Relaxed structures from a DFT study of gaseous SrI2; name: strontium diiodide

They can include metastable forms and fragments. An ion may have rearranged or come apart. Learned potentials proposed many of the starting structures.

The neutral form of SrI2 (2 I and 1 Sr atoms, singlet), relaxed in ωB97X-D3(BJ):
3
pbc="F F F"
Sr -0.002 0.007 -0.006
I -2.413 0.696 1.501
I 2.415 -0.703 -1.495

The cation of SrI2 (2 I and 1 Sr atoms, charge +1, doublet), relaxed in ωB97X-D3(BJ):
3
pbc="F F F"
Sr -0.883 -0.954 -1.003
I -0.873 0.838 1.315
I 1.756 0.116 -0.311

The anion of SrI2 (2 I and 1 Sr atoms, charge -1, doublet), relaxed in ωB97X-D3(BJ):
3
pbc="F F F"
Sr 0.55 0.376 0.696
I -2.443 0.457 1.016
I 1.894 -0.833 -1.712
